Relaxed point defects in CsSrP (Pnma)

Each is one defect in a periodic cell, named by the atoms that it adds and removes. Nearby atoms may have rearranged, and its site needn't be the most stable one. Unless it was free, the lattice is the bulk crystal's, which may come from another functional.

P in place of one Cs atom (Cs15P17Sr16, charge +1, atomic moments summing to 0.4 μB), loosely relaxed in r2SCAN:
48
Lattice="-9.2508 0 8.6891 -9.2508 0 -8.6891 0 -10.5903 8.6891" pbc="T T T"
P -7.539 -0.635 -5.643
Sr -10.602 -0.985 -5.278
P -10.949 -3.902 -3.49
Sr -8.002 -4.348 -3.383
Cs -13.828 -1.359 -3.123
Cs -4.774 -1.294 -2.963
Cs -9.467 -1.425 -1.348
P -6.352 -4.036 -0.904
Cs -9.343 -7.154 -0.832
Sr -12.509 -3.995 -0.743
Sr -5.896 -6.78 0.461
Sr -15.148 -1.199 0.471
Sr -6.092 -1.37 0.688
P -12.33 -6.576 0.938
P -12.141 -1.355 0.94
P -3.08 -1.383 0.947
Cs -9.185 -4.057 1.487
P -8.218 -9.3 2.124
Cs -13.765 -3.952 2.917
Cs -4.536 -4.026 2.891
P -7.543 -7.362 3.025
Sr -10.602 -6.988 3.409
P -7.595 -1.325 3.381
Sr -10.656 -1.31 3.706
P -10.945 -4.063 5.204
Sr -7.991 -9.281 5.302
Sr -8.008 -3.576 5.326
P -11.012 -9.278 5.351
Cs -13.824 -6.611 5.573
Cs -4.788 -6.664 5.706
Cs -9.465 -6.537 7.326
P -15.378 -9.286 7.45
P -6.349 -9.279 7.818
P -6.352 -3.938 7.791
Sr -12.51 -3.965 7.942
Cs -9.344 -0.803 7.864
Sr -12.413 -9.281 8.004
Sr -3.288 -9.272 8.109
Sr -6.09 -6.592 9.383
P -12.136 -6.605 9.628
Cs -9.188 -9.274 10.038
Cs -9.203 -3.927 10.177
Cs -13.677 -9.283 11.629
Cs -4.713 -9.275 11.637
P -7.59 -6.63 12.082
Sr -10.657 -6.655 12.402
Sr -7.934 -9.274 13.673
P -11.02 -9.278 14.052

P in place of one Cs atom (Cs15P17Sr16, charge -1, atomic moments summing to 0.4 μB), loosely relaxed in r2SCAN:
48
Lattice="-9.2508 0 8.6891 -9.2508 0 -8.6891 0 -10.5903 8.6891" pbc="T T T"
P -8.217 -0.179 -6.541
Sr -10.679 -1.11 -5.172
P -7.378 -1.488 -5.016
Sr -7.953 -4.129 -3.519
P -10.965 -3.914 -3.439
Cs -13.945 -1.32 -3.094
Cs -4.661 -1.328 -2.852
Cs -9.361 -1.266 -1.437
Cs -9.362 -6.943 -1.038
P -6.364 -4.026 -0.904
Sr -12.509 -3.943 -0.733
Sr -15.213 -1.258 0.533
Sr -6.041 -6.712 0.699
Sr -6.088 -1.316 0.674
P -12.289 -6.556 0.918
P -12.156 -1.294 0.948
P -3.092 -1.349 0.937
Cs -9.173 -3.926 1.351
Cs -13.735 -3.96 2.964
Cs -4.594 -3.993 2.952
P -7.509 -6.473 3.421
P -7.592 -1.271 3.372
Sr -10.553 -6.731 3.48
Sr -10.634 -1.301 3.695
Sr -7.984 -9.188 4.827
Sr -7.95 -3.875 5.079
P -11.004 -9.204 5.313
P -10.994 -3.974 5.288
Cs -13.918 -6.574 5.677
Cs -4.754 -6.611 5.715
Cs -9.379 -6.569 7.29
P -15.458 -9.238 7.539
Cs -9.378 -1.01 7.527
P -6.359 -9.246 7.684
P -6.337 -3.93 7.73
Sr -12.487 -9.237 7.985
Sr -12.538 -3.997 8.023
Sr -3.273 -9.239 8.064
Sr -6.057 -6.577 9.34
P -12.195 -6.625 9.662
Cs -9.198 -9.239 10.01
Cs -9.116 -3.851 10.099
Cs -13.822 -9.308 11.679
Cs -4.599 -9.206 11.655
P -7.58 -6.61 12.053
Sr -10.645 -6.587 12.361
Sr -7.919 -9.235 13.681
P -11.018 -9.233 13.979

P in place of one Cs atom (Cs15P17Sr16, charge -3, atomic moments summing to 0.5 μB), relaxed in r2SCAN:
48
Lattice="-9.2508 0 8.6891 -9.2508 0 -8.6891 0 -10.5903 8.6891" pbc="T T T"
P -7.35 -1.61 -5.186
Sr -10.533 -1.239 -5.234
Sr -7.909 -4.086 -3.513
P -10.961 -3.933 -3.405
Cs -13.918 -1.304 -3.051
Cs -4.768 -1.168 -2.778
Cs -9.121 -1.106 -1.562
Cs -9.3 -7.021 -0.914
P -6.309 -4.016 -0.873
Sr -12.551 -3.829 -0.763
Sr -5.959 -6.672 0.666
Sr -15.3 -1.242 0.708
Sr -6.016 -1.34 0.782
P -12.358 -6.295 0.879
P -3.031 -1.509 0.987
P -12.151 -1.254 0.984
Cs -9.231 -3.878 1.295
P -10.044 -9.572 1.455
Cs -4.555 -4.061 3.045
Cs -13.717 -3.864 3.053
Sr -10.589 -7.029 3.169
P -7.474 -6.453 3.326
P -7.575 -1.284 3.441
Sr -10.621 -1.292 3.733
Sr -8.196 -9.361 3.792
Sr -7.981 -3.9 5.056
P -10.976 -3.927 5.32
P -10.945 -9.309 5.369
Cs -13.805 -6.595 5.64
Cs -4.847 -6.749 5.874
Cs -9.207 -6.784 7.024
Cs -9.328 -1.088 7.538
P -15.413 -9.252 7.635
P -6.38 -3.869 7.712
Sr -12.439 -9.274 8.014
Sr -12.49 -4.026 7.991
P -6.21 -9.246 8.057
Sr -3.035 -9.185 8.259
Sr -6.031 -6.522 9.449
P -12.107 -6.637 9.666
Cs -9.138 -4.036 10.004
Cs -9.15 -9.213 10.065
Cs -4.429 -9.266 11.611
Cs -13.662 -9.256 11.709
P -7.538 -6.628 12.158
Sr -10.598 -6.579 12.455
Sr -7.853 -9.234 13.746
P -10.96 -9.23 13.99

P in place of one Sr atom (Cs16P17Sr15, charge +1), relaxed in r2SCAN:
48
Lattice="-9.2508 0 8.6891 -9.2508 0 -8.6891 0 -10.5903 8.6891" pbc="T T T"
P -7.683 -0.684 -5.3
Sr -10.612 -1.373 -5.176
Sr -7.926 -3.949 -3.578
P -10.929 -3.924 -3.433
Cs -13.946 -1.384 -3.014
Cs -5.034 -0.964 -2.778
Cs -8.936 -0.851 -1.616
Cs -9.413 -6.535 -1.384
P -6.353 -4.001 -0.935
Sr -12.538 -3.945 -0.772
Sr -5.983 -6.711 0.614
Sr -15.235 -1.254 0.625
P -12.157 -6.485 0.946
P -2.902 -1.451 0.947
Sr -5.942 -1.428 0.913
P -12.166 -1.283 0.913
Cs -9.229 -9.27 1.091
Cs -9.257 -3.726 1.195
Cs -4.458 -4.156 3.04
Cs -13.695 -3.809 3.05
P -7.672 -7.261 3.379
Sr -10.598 -6.569 3.499
P -7.579 -1.401 3.559
Sr -10.663 -1.308 3.721
P -8.264 -9.259 4.427
P -10.552 -9.263 4.827
Sr -7.92 -3.993 5.104
P -10.914 -4.035 5.249
Cs -13.937 -6.57 5.676
Cs -5.068 -6.991 5.904
Cs -8.979 -7.051 7.105
Cs -9.408 -1.413 7.308
P -15.429 -9.279 7.659
P -6.373 -3.95 7.759
Sr -12.523 -4.004 7.918
Sr -12.414 -9.278 8.014
Sr -3.21 -9.259 8.21
P -6.181 -9.268 8.394
P -12.155 -6.664 9.592
Sr -5.952 -6.517 9.601
Cs -9.26 -4.192 9.928
Cs -9.123 -9.275 10.254
Cs -13.789 -9.278 11.654
Cs -4.569 -9.266 11.73
P -7.58 -6.542 12.251
Sr -10.665 -6.648 12.412
Sr -7.905 -9.268 13.811
P -11.002 -9.277 14.086

P in place of one Sr atom (Cs16P17Sr15, charge +3), loosely relaxed in r2SCAN:
48
Lattice="-9.2508 0 8.6891 -9.2508 0 -8.6891 0 -10.5903 8.6891" pbc="T T T"
P -7.703 -0.535 -5.175
Sr -10.667 -1.444 -5.125
Sr -7.915 -4.092 -3.506
P -10.915 -3.938 -3.437
Cs -13.968 -1.368 -3.023
Cs -4.972 -1.068 -2.778
Cs -9.005 -0.994 -1.527
Cs -9.469 -6.523 -1.409
P -6.343 -4.025 -0.896
Sr -12.522 -3.938 -0.761
Sr -5.948 -6.719 0.582
Sr -15.197 -1.245 0.589
Cs -9.285 -9.265 0.903
Sr -5.949 -1.438 0.891
P -12.163 -1.297 0.911
P -12.145 -6.531 0.956
P -2.879 -1.421 0.971
Cs -9.247 -3.755 1.248
Cs -4.448 -4.14 3.02
Cs -13.694 -3.834 3.029
P -7.704 -7.381 3.508
Sr -10.669 -6.507 3.541
P -7.566 -1.388 3.531
Sr -10.655 -1.295 3.702
P -8.501 -9.255 4.156
P -10.515 -9.264 4.913
P -10.911 -4.034 5.247
Sr -7.914 -3.894 5.155
Cs -13.956 -6.591 5.663
Cs -4.977 -6.894 5.906
Cs -9.041 -6.93 7.186
Cs -9.45 -1.446 7.27
P -15.43 -9.282 7.674
P -6.364 -3.943 7.787
Sr -12.507 -4.016 7.931
Sr -12.428 -9.279 8.078
Sr -3.247 -9.273 8.148
P -6.233 -9.282 8.236
P -12.155 -6.661 9.599
Sr -5.959 -6.526 9.577
Cs -9.252 -4.185 9.973
Cs -9.101 -9.286 10.23
Cs -13.728 -9.273 11.703
Cs -4.594 -9.272 11.657
P -7.565 -6.577 12.22
Sr -10.657 -6.678 12.386
Sr -7.905 -9.275 13.812
P -11.001 -9.281 14.093

P in place of one Sr atom (Cs16P17Sr15, charge -1), loosely relaxed in r2SCAN:
48
Lattice="-9.2508 0 8.6891 -9.2508 0 -8.6891 0 -10.5903 8.6891" pbc="T T T"
P -7.819 -1.482 -5.669
Sr -10.733 -1.734 -5.256
Sr -8.017 -3.931 -3.672
P -11.043 -4.085 -3.293
Cs -13.89 -1.316 -2.977
Cs -5.232 -0.943 -2.874
Cs -9.342 -6.585 -1.246
Cs -9.413 -1.228 -1.235
P -6.358 -3.868 -1.075
Sr -12.493 -3.944 -0.6
Sr -15.247 -1.336 0.526
Sr -5.999 -6.43 0.57
Sr -5.971 -1.347 0.843
P -2.955 -1.413 0.868
P -12.251 -1.241 1.026
P -12.091 -6.493 1.098
Cs -9.186 -3.763 1.383
Cs -9.051 -9.179 1.563
Cs -5.327 -9.15 3.013
Cs -4.57 -4.016 3.035
Cs -13.778 -3.761 3.135
P -7.471 -6.177 3.179
P -7.586 -1.204 3.51
Sr -10.447 -6.524 3.646
Sr -10.721 -1.179 3.749
P -8.375 -10.522 4.6
P -10.538 -9.691 4.732
Sr -7.923 -3.836 5.093
P -10.956 -3.926 5.257
Cs -13.958 -6.551 5.674
Cs -4.679 -6.687 5.812
Cs -8.415 -7.548 6.433
Cs -9.384 -1.248 7.438
P -15.494 -9.206 7.736
P -6.254 -3.989 7.726
Sr -12.528 -3.919 7.878
Sr -3.136 -9.243 8.183
Sr -12.523 -9.193 8.258
P -6.079 -9.199 8.335
P -12.214 -6.552 9.643
Sr -5.886 -6.514 9.613
Cs -9.191 -4.375 9.649
Cs -9.07 -9.126 10.119
Cs -4.391 -9.268 11.723
P -7.58 -6.558 12.223
Sr -10.691 -6.655 12.382
Sr -7.907 -9.205 13.811
P -11.006 -9.197 14.09

P in place of one Sr atom (Cs16P17Sr15, charge -3), relaxed in r2SCAN:
48
Lattice="-9.2508 0 8.6891 -9.2508 0 -8.6891 0 -10.5903 8.6891" pbc="T T T"
Sr -10.37 -1.763 -5.411
Sr -7.808 -4.119 -3.687
P -10.849 -4.07 -3.37
Cs -4.568 -1.339 -3.05
Cs -13.423 -1.057 -2.877
Cs -9.273 -0.919 -1.736
Cs -9.23 -6.622 -1.269
P -6.255 -3.911 -0.986
Sr -12.394 -4.03 -0.751
Sr -15.107 -1.41 0.593
Sr -5.88 -1.32 0.679
Sr -5.947 -6.514 0.802
P -2.835 -1.419 0.78
P -12.041 -6.608 0.928
P -12.049 -1.398 0.903
Cs -9.111 -3.754 1.202
Cs -9.109 -9.297 1.36
Cs -13.531 -9.278 3.015
Cs -13.63 -4.018 2.962
P -16.678 -1.94 3.031
Cs -4.516 -3.826 3.126
P -7.566 -6.19 3.245
P -7.445 -1.206 3.374
Sr -10.568 -1.204 3.616
Sr -10.551 -6.622 3.689
Cs -6.823 -9.404 4.269
P -10.374 -9.617 4.395
Sr -7.833 -3.79 4.982
P -10.884 -3.832 5.263
Cs -4.616 -6.729 5.482
Cs -14.133 -6.569 5.777
P -11.557 -8.65 5.952
Cs -8.778 -7.008 6.762
Cs -9.224 -1.362 7.379
P -6.14 -4.05 7.585
P -6.112 -9.271 7.9
P -15.604 -9.233 7.873
Sr -3.127 -9.286 8.027
Sr -12.424 -4.051 7.952
Sr -12.64 -9.126 8.635
Sr -5.81 -6.641 9.386
Cs -9.002 -4.405 9.697
P -12.186 -6.426 9.897
Cs -9.039 -9.217 9.968
P -7.482 -6.739 12.051
Sr -10.565 -6.708 12.407
Sr -7.763 -9.303 13.777
P -10.817 -9.289 14.075

P in place of one Sr atom (Cs16P17Sr15, charge -5), loosely relaxed in r2SCAN:
48
Lattice="-9.2508 0 8.6891 -9.2508 0 -8.6891 0 -10.5903 8.6891" pbc="T T T"
Sr -10.131 -0.925 -4.914
Sr -7.854 -4.097 -3.766
P -10.818 -3.974 -3.289
Cs -5.503 -0.711 -3.169
Cs -13.791 -1.345 -3.016
Cs -9.078 -0.783 -1.55
Cs -9.268 -6.587 -1.21
P -6.207 -3.732 -1.17
Sr -12.452 -4.146 -0.763
Sr -5.899 -6.317 0.423
Sr -15.143 -1.623 0.463
Sr -5.89 -1.396 0.891
P -12.161 -1.412 1.01
P -12.04 -6.624 1.1
Cs -9.244 -3.666 1.129
P -2.788 -1.325 1.098
Cs -9.019 -9.289 1.344
Cs -5.444 -9.228 2.583
P -7.41 -5.892 2.816
P -16.661 -2.054 2.853
Cs -13.555 -3.953 3.173
Cs -4.298 -4.019 3.158
P -7.626 -1.196 3.503
Sr -10.109 -7.029 3.77
Sr -10.736 -1.291 3.806
P -8.212 -9.27 4.568
Sr -7.842 -3.859 4.916
P -10.799 -3.992 5.381
P -11.657 -9.275 5.549
Cs -5.504 -7.216 5.558
Cs -13.749 -6.614 5.688
Cs -9.092 -7.177 7.166
P -6.207 -4.198 7.544
Cs -9.263 -1.359 7.453
P -15.662 -9.268 7.801
Sr -12.452 -3.786 7.907
Sr -3.222 -9.267 8.181
Sr -12.647 -9.275 8.255
P -6.203 -9.264 8.437
Sr -5.887 -6.542 9.592
P -12.16 -6.528 9.676
Cs -9.244 -4.257 9.805
Cs -9.229 -9.283 10.249
Cs -4.647 -9.275 11.751
P -7.622 -6.756 12.187
Sr -10.723 -6.658 12.483
Sr -7.92 -9.264 13.856
P -11.013 -9.266 14.102

P in place of one Sr atom (Cs16P17Sr15, charge +2, atomic moments summing to 0.4 μB), loosely relaxed in r2SCAN:
48
Lattice="-9.2508 0 8.6891 -9.2508 0 -8.6891 0 -10.5903 8.6891" pbc="T T T"
P -7.705 -0.606 -5.238
Sr -10.646 -1.41 -5.149
Sr -7.925 -4.027 -3.54
P -10.927 -3.938 -3.437
Cs -13.961 -1.378 -3.023
Cs -4.995 -1.031 -2.782
Cs -8.987 -0.951 -1.558
Cs -9.45 -6.539 -1.398
P -6.351 -4.023 -0.913
Sr -12.529 -3.939 -0.763
Sr -5.969 -6.722 0.601
Sr -15.221 -1.242 0.612
Sr -5.95 -1.436 0.891
P -12.168 -1.291 0.911
Cs -9.267 -9.269 1.019
P -12.154 -6.513 0.952
P -2.897 -1.436 0.956
Cs -9.255 -3.757 1.23
Cs -4.455 -4.139 3.024
Cs -13.694 -3.829 3.036
P -7.694 -7.33 3.455
Sr -10.637 -6.546 3.529
P -7.574 -1.398 3.538
Sr -10.662 -1.305 3.707
P -8.38 -9.262 4.322
P -10.551 -9.27 4.878
Sr -7.922 -3.941 5.14
P -10.916 -4.035 5.248
Cs -13.954 -6.588 5.664
Cs -4.997 -6.922 5.899
Cs -9.011 -6.986 7.156
Cs -9.432 -1.417 7.293
P -15.437 -9.281 7.666
P -6.369 -3.942 7.782
Sr -12.516 -4.015 7.923
Sr -12.422 -9.28 8.037
Sr -3.231 -9.271 8.168
P -6.215 -9.278 8.287
P -12.161 -6.665 9.594
Sr -5.956 -6.525 9.583
Cs -9.264 -4.188 9.947
Cs -9.116 -9.285 10.238
Cs -13.755 -9.275 11.682
Cs -4.589 -9.275 11.676
P -7.577 -6.563 12.228
Sr -10.665 -6.667 12.391
Sr -7.908 -9.274 13.807
P -11.004 -9.282 14.082

P in place of one Sr atom (Cs16P17Sr15, charge -2, atomic moments summing to 0.4 μB), relaxed in r2SCAN:
48
Lattice="-9.2508 0 8.6891 -9.2508 0 -8.6891 0 -10.5903 8.6891" pbc="T T T"
Sr -10.395 -1.824 -5.413
Sr -7.8 -4.127 -3.693
P -10.854 -4.088 -3.384
Cs -4.576 -1.309 -3.07
Cs -13.504 -1.092 -2.884
Cs -9.282 -1.016 -1.725
Cs -9.234 -6.617 -1.284
P -6.249 -3.922 -0.997
Sr -12.389 -4.046 -0.754
Sr -15.107 -1.425 0.614
Sr -5.885 -1.333 0.661
Sr -5.925 -6.518 0.788
P -2.839 -1.391 0.808
P -12.036 -6.616 0.938
P -12.035 -1.421 0.891
Cs -9.096 -3.77 1.211
Cs -9.063 -9.304 1.332
Cs -13.626 -4.005 2.972
Cs -4.511 -3.866 3.092
P -16.704 -1.892 3.062
P -7.559 -6.215 3.249
P -7.427 -1.202 3.372
Sr -10.56 -1.21 3.611
Sr -10.534 -6.577 3.656
P -10.464 -9.631 4.391
Cs -6.912 -9.382 4.391
Sr -7.813 -3.782 4.965
P -10.866 -3.844 5.263
Cs -4.609 -6.742 5.487
Cs -14.092 -6.553 5.781
P -11.475 -8.627 5.944
Cs -8.809 -6.838 6.895
Cs -9.233 -1.366 7.366
P -6.142 -4.04 7.584
P -15.55 -9.24 7.843
P -6.124 -9.26 7.909
Sr -12.414 -4.012 7.945
Sr -3.125 -9.277 8.018
Sr -12.643 -9.172 8.701
Sr -5.802 -6.618 9.382
Cs -8.981 -4.366 9.74
P -12.127 -6.437 9.81
Cs -9.01 -9.237 9.972
Cs -4.416 -9.277 11.637
P -7.459 -6.743 12.054
Sr -10.556 -6.722 12.375
Sr -7.781 -9.298 13.783
P -10.825 -9.29 14.061

Cs in place of one P atom (Cs17P15Sr16, charge +2), loosely relaxed in r2SCAN:
48
Lattice="-9.2508 0 8.6891 -9.2508 0 -8.6891 0 -10.5903 8.6891" pbc="T T T"
P -7.506 -1.295 -5.354
Sr -10.558 -1.332 -5.09
Sr -7.811 -3.914 -3.735
P -10.869 -3.916 -3.429
Cs -14.008 -1.336 -3.089
Cs -4.68 -1.292 -2.979
Cs -9.282 -6.593 -1.452
Cs -9.346 -1.293 -1.362
P -6.271 -4.056 -1.076
Sr -12.434 -3.906 -0.798
Sr -5.969 -6.624 0.611
Sr -15.219 -1.326 0.615
Sr -5.831 -1.785 0.747
P -12.116 -6.598 0.873
P -12.199 -1.36 0.902
P -2.872 -1.347 0.874
Cs -9.061 -9.271 1.254
Cs -9.125 -4.023 1.291
Cs -13.423 -9.271 2.998
Cs -4.362 -4.078 3.004
Cs -13.621 -3.858 3.02
P -7.492 -6.642 3.322
P -7.518 -1.334 3.267
Sr -10.551 -6.616 3.595
Sr -10.548 -1.477 3.667
Sr -7.907 -9.255 4.883
Sr -7.796 -4.042 4.965
P -10.847 -4.034 5.248
P -10.88 -9.27 5.26
Cs -14.01 -6.606 5.59
Cs -4.624 -6.64 5.708
Cs -9.278 -1.343 7.229
Cs -9.373 -6.656 7.356
P -15.592 -9.271 7.63
P -6.27 -3.891 7.622
Sr -12.59 -9.271 7.804
Sr -12.433 -4.026 7.883
Sr -3.108 -9.273 7.959
Sr -5.819 -6.166 9.431
P -12.203 -6.583 9.603
Cs -7.267 -9.267 9.783
Cs -9.118 -3.921 9.962
Cs -10.474 -9.27 10.529
Cs -13.999 -9.261 11.663
P -7.519 -6.602 11.95
Sr -10.549 -6.467 12.35
Sr -7.883 -9.266 13.663
P -10.954 -9.264 13.923

Cs in place of one P atom (Cs17P15Sr16, charge +4), relaxed in r2SCAN:
48
Lattice="-9.2508 0 8.6891 -9.2508 0 -8.6891 0 -10.5903 8.6891" pbc="T T T"
P -7.512 -1.334 -5.359
Sr -10.605 -1.339 -5.098
Sr -7.85 -3.963 -3.779
P -10.908 -3.952 -3.457
Cs -4.691 -1.255 -2.837
Cs -9.275 -6.541 -1.462
Cs -9.366 -1.355 -1.379
P -6.327 -4.055 -1.112
Sr -12.475 -3.88 -0.818
Sr -5.976 -6.635 0.605
Sr -15.222 -1.316 0.609
P -3.02 -1.289 0.847
P -12.273 -6.661 0.856
P -12.187 -1.347 0.899
Sr -5.884 -2.082 0.996
Cs -8.96 -9.276 1.196
Cs -9.275 -4.012 1.297
Cs -13.394 -9.271 3.15
Cs -4.328 -4.207 3.091
Cs -13.56 -3.732 3.136
P -7.578 -1.226 3.246
P -7.509 -6.62 3.327
Sr -10.6 -6.621 3.597
Sr -10.592 -1.388 3.66
Sr -7.979 -9.273 4.641
Sr -7.83 -3.986 4.906
P -10.886 -4.002 5.24
P -10.815 -9.275 5.3
Cs -14.054 -6.596 5.613
Cs -4.802 -1.348 5.613
Cs -4.648 -6.66 5.85
Cs -9.255 -1.396 7.215
Cs -9.362 -6.592 7.297
P -15.587 -9.271 7.621
P -6.328 -3.891 7.577
Sr -12.584 -9.266 7.831
Sr -12.472 -4.058 7.872
Sr -2.743 -9.272 8.039
Cs -6.802 -9.251 9.5
P -12.187 -6.604 9.587
Sr -5.866 -5.833 9.703
Cs -9.248 -3.93 9.965
Cs -10.124 -9.268 10.322
Cs -13.835 -9.269 11.603
P -7.589 -6.71 11.924
Sr -10.606 -6.55 12.334
Sr -7.923 -9.26 13.688
P -11.018 -9.271 13.908

Cs in place of one P atom (Cs17P15Sr16, charge -2, atomic moments summing to 0.4 μB), relaxed in r2SCAN:
48
Lattice="-9.2508 0 8.6891 -9.2508 0 -8.6891 0 -10.5903 8.6891" pbc="T T T"
P -7.644 -1.298 -5.414
Sr -10.755 -1.313 -5.186
Sr -7.866 -3.864 -3.71
P -10.879 -3.933 -3.407
Cs -14.003 -1.294 -2.976
Cs -4.667 -1.343 -2.981
Cs -9.511 -1.276 -1.54
Cs -9.209 -6.495 -1.409
P -6.306 -4.031 -1.038
Sr -12.513 -3.893 -0.791
Sr -5.912 -6.572 0.706
P -2.977 -1.328 0.735
Sr -15.219 -1.246 0.668
P -12.084 -6.459 0.856
P -12.17 -1.256 0.913
Cs -9.087 -9.201 1.282
Cs -9.21 -3.803 1.256
Sr -5.829 -2.284 1.38
Cs -13.68 -3.866 2.939
P -7.57 -6.503 3.3
Cs -4.294 -4.317 3.349
Sr -10.638 -6.533 3.539
Sr -10.593 -1.273 3.625
P -7.589 -1.289 3.569
Sr -8.065 -9.197 4.777
Sr -7.9 -3.96 5.045
P -11.103 -9.215 5.068
P -10.97 -3.917 5.183
Cs -13.97 -6.625 5.602
Cs -4.913 -6.734 5.97
Cs -9.434 -6.59 7.283
Cs -9.329 -1.336 7.303
P -15.552 -9.184 7.762
P -6.328 -3.864 7.762
Sr -12.493 -9.211 7.899
Sr -2.921 -9.126 7.941
Sr -12.486 -4.007 7.887
Cs -6.492 -10.323 8.439
Sr -5.944 -6.335 9.543
P -12.116 -6.605 9.611
Cs -9.182 -3.986 10.011
Cs -9.339 -9.22 10.182
Cs -4.563 -9.297 11.516
Cs -13.78 -9.208 11.712
P -7.541 -6.537 12.165
Sr -10.586 -6.593 12.367
Sr -7.836 -9.221 13.761
P -10.862 -9.226 13.905

Cs in place of one P atom (Cs17P15Sr16, charge +3, atomic moments summing to 0.2 μB), loosely relaxed in r2SCAN:
48
Lattice="-9.2508 0 8.6891 -9.2508 0 -8.6891 0 -10.5903 8.6891" pbc="T T T"
P -7.512 -1.313 -5.359
Sr -10.577 -1.331 -5.09
Sr -7.836 -3.938 -3.761
P -10.892 -3.931 -3.442
Cs -14.031 -1.334 -3.08
Cs -4.705 -1.28 -2.92
Cs -9.282 -6.573 -1.456
Cs -9.34 -1.309 -1.377
P -6.306 -4.07 -1.098
Sr -12.459 -3.888 -0.811
Sr -5.977 -6.635 0.613
Sr -15.223 -1.312 0.618
P -12.206 -6.64 0.862
Sr -5.873 -1.968 0.886
P -12.189 -1.346 0.903
P -2.966 -1.308 0.856
Cs -9.031 -9.272 1.222
Cs -9.22 -4.019 1.294
Cs -4.337 -4.133 3.049
Cs -13.376 -9.267 3.099
Cs -13.582 -3.806 3.07
P -7.503 -6.627 3.317
P -7.553 -1.284 3.263
Sr -10.57 -6.619 3.602
Sr -10.574 -1.433 3.667
Sr -7.914 -9.26 4.778
Sr -7.824 -4.015 4.934
P -10.875 -4.021 5.244
P -10.831 -9.27 5.289
Cs -14.035 -6.607 5.604
Cs -4.651 -6.648 5.766
Cs -9.273 -1.363 7.223
Cs -9.359 -6.639 7.33
P -15.589 -9.269 7.628
P -6.304 -3.875 7.598
Sr -12.585 -9.269 7.821
Sr -12.456 -4.047 7.874
Sr -2.993 -9.27 7.955
P -12.192 -6.597 9.6
Sr -5.858 -5.989 9.564
Cs -6.974 -9.276 9.653
Cs -9.19 -3.917 9.962
Cs -10.251 -9.268 10.417
Cs -13.894 -9.265 11.64
P -7.555 -6.655 11.938
Sr -10.577 -6.507 12.342
Sr -7.897 -9.261 13.68
P -10.973 -9.267 13.903

Cs in place of one P atom (Cs17P15Sr16, charge +1, atomic moments summing to 0.2 μB), relaxed in r2SCAN:
48
Lattice="-9.2508 0 8.6891 -9.2508 0 -8.6891 0 -10.5903 8.6891" pbc="T T T"
P -7.484 -1.284 -5.32
Sr -10.524 -1.345 -5.073
Sr -7.815 -3.916 -3.713
P -10.872 -3.918 -3.408
Cs -13.995 -1.335 -3.095
Cs -4.662 -1.344 -3.016
Cs -9.305 -6.609 -1.416
Cs -9.275 -1.245 -1.346
P -6.264 -4.036 -1.061
Sr -12.44 -3.9 -0.782
Sr -5.982 -6.619 0.609
Sr -15.212 -1.302 0.64
P -12.161 -6.609 0.848
Sr -5.762 -1.743 0.766
P -2.772 -1.415 0.886
P -12.189 -1.339 0.885
Cs -9.082 -9.294 1.275
Cs -9.116 -3.984 1.288
Cs -13.343 -9.297 2.96
Cs -4.383 -4.1 3.006
Cs -13.664 -3.885 2.968
P -7.514 -6.632 3.301
P -7.531 -1.391 3.313
Sr -10.56 -6.605 3.555
Sr -10.561 -1.451 3.648
Sr -7.909 -9.203 4.959
Sr -7.832 -4.053 4.979
P -10.905 -9.269 5.234
P -10.899 -4.016 5.211
Cs -14.01 -6.613 5.576
Cs -4.681 -6.616 5.71
Cs -9.269 -1.341 7.229
Cs -9.557 -6.584 7.294
P -15.596 -9.266 7.638
P -6.27 -3.843 7.63
Sr -12.602 -9.284 7.794
Sr -3.116 -9.327 7.946
Sr -12.435 -4.036 7.887
Sr -5.913 -6.226 9.336
P -12.238 -6.582 9.625
Cs -7.129 -9.307 9.933
Cs -9.117 -3.95 9.965
Cs -10.4 -9.238 10.417
Cs -13.941 -9.255 11.663
P -7.521 -6.574 11.989
Sr -10.562 -6.478 12.375
Sr -7.864 -9.269 13.663
P -10.93 -9.264 13.896

Cs in place of one P atom (Cs17P15Sr16, charge -1, atomic moments summing to 0.2 μB), relaxed in r2SCAN:
48
Lattice="-9.2508 0 8.6891 -9.2508 0 -8.6891 0 -10.5903 8.6891" pbc="T T T"
P -7.6 -1.294 -5.382
Sr -10.675 -1.295 -5.161
Sr -7.861 -3.886 -3.711
P -10.9 -3.93 -3.432
Cs -4.671 -1.379 -3.001
Cs -13.968 -1.258 -2.993
Cs -9.534 -1.305 -1.512
Cs -9.239 -6.49 -1.402
P -6.296 -4.056 -1.056
Sr -12.493 -3.901 -0.775
Sr -5.941 -6.599 0.677
Sr -15.224 -1.251 0.673
P -12.075 -6.465 0.873
P -3.041 -1.343 0.854
P -12.179 -1.249 0.907
Cs -9.094 -9.198 1.266
Cs -9.203 -3.825 1.26
Sr -5.946 -2.285 1.327
Cs -13.7 -3.849 2.94
P -7.541 -6.501 3.304
Cs -4.306 -4.327 3.277
Sr -10.617 -6.517 3.542
Sr -10.573 -1.277 3.613
P -7.548 -1.285 3.597
Sr -8.073 -9.184 4.76
Sr -7.894 -3.961 5.048
P -11.109 -9.205 5.078
P -10.973 -3.899 5.199
Cs -13.967 -6.608 5.605
Cs -4.891 -6.744 5.941
Cs -9.479 -6.584 7.265
Cs -9.33 -1.326 7.302
P -15.549 -9.21 7.746
P -6.308 -3.853 7.732
Sr -12.496 -9.209 7.917
Sr -12.481 -3.999 7.905
Sr -2.933 -9.14 7.981
Cs -6.518 -10.301 8.41
Sr -5.947 -6.33 9.517
P -12.141 -6.596 9.635
Cs -9.149 -3.999 10.002
Cs -9.351 -9.222 10.181
Cs -4.553 -9.245 11.521
Cs -13.759 -9.226 11.707
P -7.529 -6.551 12.147
Sr -10.564 -6.594 12.373
Sr -7.834 -9.212 13.766
P -10.864 -9.228 13.933
